Relaxed surfaces of ScY3O6 (R3)

Miller indices refer to the conventional cell with roughly a = 5.6 Å, c = 14.8 Å. A slab's termination, or an adsorbate's site, needn't be the most stable one. Unless it was free, the lattice is the bulk crystal's, which may come from another functional.

A (11-20) slab (24 O, 4 Sc and 12 Y atoms), relaxed in r2SCAN with the first 15 atoms held:
40
Lattice="5.9209 0 0 0.4859 8.1854 0 0 0 26.1521" pbc="T T F"
Y 1.708 1.134 11.612
Sc 4.36 2.895 11.612
Y 1.982 5.247 11.612
Y 4.669 7.031 11.612
O 3.911 0.89 12.386
O 2.36 3.226 12.456
O 0.385 6.201 12.829
O 3.254 6.248 13.323
O 5.26 3.228 13.48
O 0.978 0.759 13.705
Y 4.699 1.155 14.448
Y 1.465 2.939 14.448
Y 4.911 5.227 14.448
Sc 1.642 6.988 14.448
O 1.194 4.983 15.223
O 0.763 0.738 8.099
O 5.098 3.257 8.075
O 3.748 7.086 8.081
Y 4.546 0.895 8.707
Y 1.204 2.812 8.754
Y 4.909 5.311 8.815
Sc 1.903 7.169 8.867
O 1.327 5.074 9.202
O 5.796 7.29 9.789
O 3.016 2.003 9.934
O 5.977 2.189 10.546
O 4.186 4.86 10.849
O 2.582 7.307 10.761
O 5.623 7.311 15.271
O 3.095 2.12 15.579
O 2.779 7.316 16.13
O 5.889 2.058 16.198
O 4.267 4.958 16.788
Sc 4.05 2.769 17.217
Y 2.013 5.335 17.208
Y 1.576 0.914 17.325
Y 4.9 7.176 17.288
O 2.222 3.277 17.878
O 3.687 0.89 18
O 0.979 7.137 18.091

A (11-20) slab (36 O, 6 Sc and 18 Y atoms), relaxed in r2SCAN with the first 22 atoms held:
60
Lattice="5.9209 0 0 0.4859 8.1854 0 0 0 31.8249" pbc="T T F"
O 0.385 6.201 12.829
O 3.254 6.248 13.323
O 5.26 3.228 13.48
O 0.978 0.759 13.705
Y 4.699 1.155 14.448
Y 1.465 2.939 14.448
Y 4.911 5.227 14.448
Sc 1.642 6.988 14.448
O 1.194 4.983 15.223
O 5.564 7.319 15.292
O 3.103 2.108 15.666
O 5.972 2.155 16.159
O 2.542 7.32 16.317
O 4.182 4.851 16.541
Y 1.708 1.134 17.284
Sc 4.36 2.895 17.284
Y 1.982 5.247 17.284
Y 4.669 7.031 17.284
O 3.911 0.89 18.059
O 2.36 3.226 18.128
O 0.385 6.201 18.502
O 3.254 6.248 18.996
O 0.741 0.776 8.082
O 5.094 3.329 8.08
O 3.757 7.162 8.09
Y 4.537 0.918 8.735
Y 1.181 2.852 8.732
Y 4.907 5.379 8.837
Sc 1.908 7.233 8.867
O 1.335 5.128 9.192
O 5.8 7.333 9.838
O 2.995 2.046 9.935
O 5.942 2.197 10.516
O 4.181 4.907 10.847
O 2.596 7.372 10.759
Y 1.954 5.298 11.531
Y 1.67 1.192 11.621
Sc 4.318 2.91 11.572
Y 4.673 7.091 11.69
O 3.887 0.958 12.404
O 2.327 3.292 12.417
O 5.218 3.281 19.203
O 0.956 0.792 19.346
Y 4.676 1.147 20.103
Y 1.395 2.95 20.147
Sc 1.691 7.04 20.078
Y 4.901 5.304 20.203
O 1.215 5.023 20.917
O 5.658 7.346 20.965
O 3.065 2.107 21.254
O 2.819 7.351 21.776
O 5.877 2.062 21.863
O 4.292 5.001 22.493
Sc 4.046 2.79 22.873
Y 2.037 5.382 22.878
Y 1.594 0.947 22.984
Y 4.932 7.23 22.99
O 2.223 3.31 23.528
O 3.697 0.929 23.694
O 1.015 7.19 23.767
